Relaxed crystal structures

TaV2P (Cmcm), relaxed in r2SCAN:
{"group": "Cmcm", "cell": {"a": 3.282, "b": 9.209, "c": 7.376}, "sites": [["Ta", "4c", 0, 0.0434, 0.25], ["V", "8f", 0, 0.3515, 0.0514], ["P", "4c", 0, 0.759, 0.25]]}

TaV3B6 (Amm2), relaxed in r2SCAN:
{"group": "Amm2", "cell": {"a": 3.014, "b": 3.102, "c": 18.752}, "sites": [["Ta", "2a", 0, 0, 0.7105], ["V", "2b", 0.5, 0, 0.304], ["V", "2b", 0.5, 0, 0.5725], ["V", "2a", 0, 0, 0.4347], ["B", "2a", 0, 0, 0.0259], ["B", "2b", 0.5, 0, 0.9803], ["B", "2a", 0, 0, 0.1176], ["B", "2b", 0.5, 0, 0.8886], ["B", "2b", 0.5, 0, 0.1672], ["B", "2a", 0, 0, 0.839]]}

TaV3B6 (Amm2), relaxed in r2SCAN:
{"group": "Amm2", "cell": {"a": 3.014, "b": 3.123, "c": 18.55}, "sites": [["V", "2a", 0, 0, 0.7024], ["V", "2b", 0.5, 0, 0.2924], ["V", "2b", 0.5, 0, 0.5711], ["Ta", "2a", 0, 0, 0.4281], ["B", "2a", 0, 0, 0.0256], ["B", "2b", 0.5, 0, 0.9783], ["B", "2a", 0, 0, 0.1182], ["B", "2b", 0.5, 0, 0.8781], ["B", "2b", 0.5, 0, 0.1685], ["B", "2a", 0, 0, 0.8264]]}
